Relaxed structures: P-3m1 Co2AlSi2(11-20) on Pnma TiSi(001)

4 cells of Co2AlSi2(11-20) on 5 of TiSi(001), with [1-100] along [100]; the film is strained by −1.0% and −3.4% in the plane and +1.4% along its normal. The learned potential PET-MAD placed the film on the substrate, for up to three pairs of terminations. DFT then relaxed up to 6 Å on each side of the interface, with the rest of the substrate held and the rest of the film rigid, and the same atoms of each slab alone.

The interface (24 Al, 48 Co, 98 Si and 50 Ti atoms), relaxed in r2SCAN+rVV10:
220
Lattice="0 6.4998 0 -18.1347 0 0 0 0 36" pbc="T T F"
Si -15.416 0.216 6.528
Si -11.789 0.216 6.528
Si -8.162 0.216 6.528
Si -4.535 0.216 6.528
Si -0.908 0.216 6.528
Ti -17.23 1.908 6.626
Ti -13.604 1.908 6.626
Ti -9.977 1.908 6.626
Ti -6.35 1.908 6.626
Ti -2.723 1.908 6.626
Si -15.417 3.554 7.452
Si -11.79 3.554 7.452
Si -8.163 3.554 7.452
Si -4.536 3.554 7.452
Si -0.909 3.554 7.452
Ti -17.23 5.382 7.688
Ti -13.603 5.382 7.688
Ti -9.976 5.382 7.688
Ti -6.349 5.382 7.688
Ti -2.722 5.382 7.688
Ti -15.416 1.163 8.976
Ti -11.789 1.163 8.976
Ti -8.162 1.163 8.976
Ti -4.535 1.163 8.976
Ti -0.908 1.163 8.976
Si -17.229 2.981 9.01
Si -13.602 2.981 9.01
Si -9.975 2.981 9.01
Si -6.348 2.981 9.01
Si -2.721 2.981 9.01
Ti -15.415 4.403 10.135
Ti -11.788 4.403 10.135
Ti -8.161 4.403 10.135
Ti -4.534 4.403 10.135
Ti -0.907 4.403 10.135
Si -17.229 6.213 10.086
Si -13.602 6.213 10.086
Si -9.975 6.213 10.086
Si -6.348 6.213 10.086
Si -2.721 6.213 10.086
Ti -17.228 2.107 11.423
Ti -13.601 2.107 11.423
Ti -9.974 2.107 11.423
Ti -6.347 2.107 11.423
Ti -2.72 2.107 11.423
Si -15.415 0.286 11.506
Si -11.787 0.286 11.506
Si -8.161 0.286 11.506
Si -4.534 0.286 11.506
Si -0.907 0.286 11.506
Si -15.415 3.536 12.556
Si -11.787 3.536 12.556
Si -8.161 3.536 12.556
Si -4.534 3.536 12.556
Si -0.907 3.536 12.556
Ti -13.601 5.348 12.621
Ti -9.973 5.343 12.622
Ti -6.35 5.349 12.619
Ti -17.231 5.357 12.639
Ti -2.715 5.355 12.629
Ti -11.78 1.139 13.902
Ti -8.16 1.129 13.91
Ti -15.424 1.153 13.919
Ti -4.527 1.155 13.892
Ti -0.908 1.154 13.942
Si -17.23 2.979 14.019
Si -13.599 2.965 14.011
Si -9.965 2.951 14.035
Si -6.35 2.96 14.003
Si -2.721 2.977 13.985
Si -13.593 6.23 15.029
Si -9.958 6.196 15.026
Si -6.347 6.229 15.024
Si -2.738 6.246 15.047
Ti -15.412 4.443 15.107
Ti -11.776 4.38 15.15
Ti -4.536 4.423 15.096
Ti -0.926 4.421 15.121
Si -17.23 6.242 15.065
Ti -8.141 4.355 15.2
Ti -2.579 2.111 16.345
Ti -17.303 2.115 16.425
Ti -13.611 2.092 16.41
Ti -6.428 2.075 16.383
Si -11.769 0.312 16.474
Si -4.55 0.431 16.544
Ti -9.935 2.058 16.469
Si -8.155 0.241 16.551
Si -0.928 0.205 16.642
Si -15.386 0.343 16.551
Si -4.506 3.268 17.423
Ti -6.242 5.213 17.448
Si -15.404 3.514 17.465
Ti -10.046 5.237 17.497
Ti -17.109 5.324 17.515
Ti -13.514 5.291 17.509
Ti -2.998 5.289 17.5
Si -11.828 3.394 17.627
Si -0.959 3.722 17.575
Si -8.107 3.411 17.809
Co -0.78 0.003 19.043
Al -6.039 2.295 19.279
Al -10.302 2.357 19.325
Co -5.283 0.046 19.393
Co -14.372 0.103 19.511
Al -1.366 2.176 19.478
Al -14.953 2.276 19.497
Co -15.754 4.47 19.543
Co -9.849 0.123 19.571
Si -7.614 0.128 19.638
Si -12.134 0.19 19.576
Si -4.445 4.426 19.598
Co -2.134 4.391 19.6
Co -11.355 4.499 19.586
Co -6.846 4.47 19.642
Si -3.042 0.106 19.731
Si -16.711 0.188 19.698
Si -17.979 4.426 19.754
Si -9.015 4.566 19.85
Si -13.489 4.526 19.945
Co -6.719 1.253 21.43
Co -5.276 3.353 21.436
Co -15.827 1.223 21.494
Si -13.505 1.166 21.55
Si -8.969 1.192 21.535
Si -4.426 1.208 21.505
Co -2.169 1.213 21.485
Co -11.287 1.263 21.472
Co -9.849 3.367 21.516
Si -3.045 3.395 21.526
Co -0.722 3.355 21.519
Al -5.978 5.565 21.506
Al -1.444 5.556 21.496
Si -16.636 3.394 21.589
Co -14.373 3.353 21.564
Si -12.131 3.371 21.617
Si -7.603 3.387 21.598
Al -15.147 5.555 21.565
Al -10.639 5.572 21.564
Si -18.012 1.242 21.691
Co -14.348 0.119 23.496
Co -9.801 0.126 23.495
Co -5.272 0.128 23.47
Si -3.058 0.141 23.524
Co -0.747 0.122 23.483
Si -12.127 0.163 23.515
Si -7.583 0.154 23.489
Al -15.08 2.283 23.523
Al -10.54 2.292 23.507
Al -5.996 2.296 23.482
Al -1.503 2.299 23.516
Si -18.03 4.43 23.536
Si -13.495 4.442 23.536
Si -8.957 4.447 23.51
Si -4.42 4.436 23.49
Co -15.814 4.465 23.522
Co -11.274 4.473 23.52
Co -6.724 4.469 23.483
Co -2.204 4.471 23.483
Si -16.658 0.136 23.571
Si -18.026 1.182 25.492
Co -15.81 1.22 25.467
Si -13.492 1.182 25.492
Co -11.276 1.22 25.467
Si -8.958 1.182 25.492
Co -6.743 1.22 25.467
Si -4.425 1.182 25.492
Co -2.209 1.22 25.467
Si -16.657 3.409 25.492
Co -14.339 3.371 25.467
Si -12.124 3.409 25.492
Co -9.805 3.371 25.467
Si -7.59 3.409 25.492
Co -5.272 3.371 25.467
Si -3.056 3.409 25.492
Co -0.738 3.371 25.467
Al -15.075 5.545 25.474
Al -10.542 5.545 25.474
Al -6.008 5.545 25.474
Al -1.475 5.545 25.474
Co -14.337 0.104 27.42
Co -9.803 0.104 27.42
Co -5.27 0.104 27.42
Co -0.736 0.104 27.42
Al -15.074 2.295 27.418
Al -10.54 2.295 27.418
Al -6.006 2.295 27.418
Al -1.473 2.295 27.418
Co -15.813 4.487 27.423
Co -11.28 4.487 27.423
Co -6.746 4.487 27.423
Co -2.212 4.487 27.423
Si -16.646 0.146 27.488
Si -12.112 0.146 27.488
Si -7.578 0.146 27.488
Si -3.045 0.146 27.488
Si -18.039 4.446 27.486
Si -13.506 4.446 27.486
Si -8.972 4.446 27.486
Si -4.438 4.446 27.486
Si -18.002 1.232 29.356
Co -15.765 1.233 29.356
Si -13.468 1.232 29.356
Co -11.231 1.233 29.356
Si -8.935 1.232 29.356
Co -6.697 1.233 29.356
Si -4.401 1.232 29.356
Co -2.164 1.233 29.356
Si -16.681 3.362 29.354
Co -14.384 3.359 29.355
Si -12.148 3.362 29.354
Co -9.85 3.359 29.355
Si -7.614 3.362 29.354
Co -5.316 3.359 29.355
Si -3.08 3.362 29.354
Co -0.783 3.359 29.355
Al -15.067 5.547 29.58
Al -10.534 5.547 29.58
Al -6 5.547 29.58
Al -1.466 5.547 29.58

The strained slab of P-3m1 Co2AlSi2(11-20) alone (24 Al, 48 Co and 48 Si atoms), relaxed in r2SCAN+rVV10:
120
Lattice="0 6.4998 0 -18.1347 0 0 0 0 24" pbc="T T F"
Al -15.073 2.308 6.91
Al -10.54 2.307 6.91
Al -6.006 2.307 6.91
Al -1.472 2.307 6.91
Si -16.681 0.133 7.124
Co -14.384 0.115 7.124
Si -12.148 0.133 7.124
Co -9.851 0.115 7.124
Si -7.614 0.132 7.124
Co -5.317 0.115 7.124
Si -3.08 0.132 7.124
Co -0.783 0.115 7.124
Si -18.001 4.483 7.123
Co -15.765 4.5 7.123
Si -13.468 4.483 7.123
Co -11.231 4.5 7.123
Si -8.934 4.483 7.123
Co -6.697 4.5 7.123
Si -4.4 4.483 7.123
Co -2.164 4.5 7.123
Si -18.035 1.203 9.004
Si -13.502 1.203 9.004
Si -8.968 1.203 9.004
Si -4.434 1.203 9.004
Si -16.648 3.411 9.002
Si -12.114 3.411 9.002
Si -7.58 3.411 9.002
Si -3.047 3.411 9.002
Co -15.81 1.256 9.065
Co -11.277 1.256 9.065
Co -6.743 1.255 9.065
Co -2.209 1.255 9.065
Co -14.339 3.359 9.065
Co -9.805 3.359 9.065
Co -5.272 3.358 9.065
Co -0.738 3.358 9.065
Al -15.075 5.557 9.065
Al -10.541 5.557 9.065
Al -6.007 5.557 9.065
Al -1.474 5.557 9.065
Co -14.344 0.132 11.017
Co -9.81 0.132 11.017
Co -5.276 0.132 11.017
Co -0.743 0.132 11.017
Si -16.664 0.169 11.008
Si -12.13 0.169 11.008
Si -7.597 0.169 11.008
Si -3.063 0.169 11.008
Al -15.075 2.307 11.022
Al -10.541 2.307 11.022
Al -6.008 2.307 11.022
Al -1.474 2.307 11.022
Si -18.019 4.444 11.008
Si -13.485 4.444 11.008
Si -8.952 4.444 11.008
Si -4.418 4.444 11.008
Co -15.806 4.481 11.016
Co -11.272 4.481 11.016
Co -6.738 4.481 11.016
Co -2.205 4.481 11.016
Si -18.025 1.193 13
Co -15.81 1.231 12.975
Si -13.492 1.193 13
Co -11.276 1.231 12.975
Si -8.958 1.193 13
Co -6.742 1.231 12.975
Si -4.424 1.193 13
Co -2.209 1.231 12.975
Si -16.657 3.42 12.999
Co -14.339 3.382 12.974
Si -12.123 3.42 12.999
Co -9.805 3.382 12.974
Si -7.59 3.42 12.999
Co -5.271 3.382 12.974
Si -3.056 3.42 12.999
Co -0.738 3.382 12.974
Al -15.075 5.556 12.981
Al -10.542 5.556 12.981
Al -6.008 5.556 12.981
Al -1.474 5.556 12.981
Co -14.337 0.115 14.927
Co -9.803 0.115 14.927
Co -5.27 0.115 14.927
Co -0.736 0.115 14.927
Al -15.073 2.306 14.926
Al -10.54 2.306 14.926
Al -6.006 2.306 14.926
Al -1.472 2.306 14.926
Co -15.813 4.498 14.931
Co -11.279 4.498 14.931
Co -6.746 4.498 14.931
Co -2.212 4.498 14.931
Si -16.645 0.157 14.996
Si -12.112 0.157 14.996
Si -7.578 0.157 14.996
Si -3.044 0.157 14.996
Si -18.039 4.457 14.993
Si -13.505 4.457 14.993
Si -8.972 4.457 14.993
Si -4.438 4.457 14.993
Si -18.002 1.243 16.863
Co -15.764 1.244 16.864
Si -13.468 1.243 16.863
Co -11.231 1.244 16.864
Si -8.935 1.243 16.863
Co -6.697 1.244 16.864
Si -4.401 1.243 16.863
Co -2.163 1.244 16.864
Si -16.681 3.373 16.862
Co -14.383 3.369 16.862
Si -12.148 3.373 16.862
Co -9.85 3.369 16.862
Si -7.614 3.373 16.862
Co -5.316 3.369 16.862
Si -3.08 3.373 16.862
Co -0.783 3.369 16.862
Al -15.067 5.558 17.088
Al -10.533 5.558 17.088
Al -6 5.558 17.088
Al -1.466 5.558 17.088
